Relaxed point defects in Cs3NaPb4 (Cmcm)

Each is one defect in a periodic cell, named by the atoms that it adds and removes. Nearby atoms may have rearranged, and its site needn't be the most stable one. Unless it was free, the lattice is the bulk crystal's, which may come from another functional.

One interstitial H atom (Cs18HNa6Pb24, atomic moments summing to 0.3 μB), loosely relaxed in r2SCAN:
49
Lattice="0 0 11.1749 -11.1226 -8.754 0 11.1226 -8.754 0" pbc="T T T"
Na 3.706 -8.763 0.005
Na -3.728 -8.714 0.01
Na 0.03 -0.056 0.025
Cs -7.451 -6.789 0.57
Cs 0.002 -6.795 0.58
Cs 7.461 -6.741 0.573
Pb 3.698 -11.765 1.274
Pb -3.751 -11.709 1.262
Pb -0.002 -3.032 1.299
Cs -0.057 -13.336 2.776
Pb -9.466 -9.605 2.795
Pb -2.093 -9.553 2.783
Pb 2.065 -9.58 2.786
Pb 5.339 -9.583 2.793
Pb 9.484 -9.592 2.795
Pb -5.367 -9.527 2.814
Cs -3.728 -4.666 2.817
Cs 3.72 -4.686 2.785
Pb 3.693 -11.755 4.315
Pb -3.725 -11.728 4.303
Pb 0.002 -3.001 4.335
Cs 0.004 -6.824 4.947
Cs -7.425 -6.813 4.968
Cs 7.439 -6.794 4.998
Na -0.007 -17.48 5.514
Na 3.707 -8.767 5.581
Na -3.71 -8.736 5.587
Cs -7.329 -10.773 6.16
Cs -0.013 -10.707 6.218
Cs 7.417 -10.69 6.23
Pb 3.726 -5.788 6.855
Pb -3.709 -5.745 6.852
Pb 0.102 -14.514 7.005
Pb -9.406 -8.131 8.265
Cs -3.676 -12.869 8.41
Cs 3.749 -12.805 8.366
Pb 2.084 -7.952 8.381
Pb 5.347 -7.961 8.39
Pb 9.616 -7.989 8.436
Pb -5.343 -7.921 8.377
Pb -2.076 -7.912 8.382
Cs 0.031 -4.103 8.355
Pb 3.719 -5.769 9.894
Pb -3.713 -5.728 9.893
Pb -0.005 -14.496 10.069
H -1.626 -13.385 10.557
Cs -7.376 -10.761 10.568
Cs -0.061 -10.719 10.577
Cs 7.414 -10.714 10.602
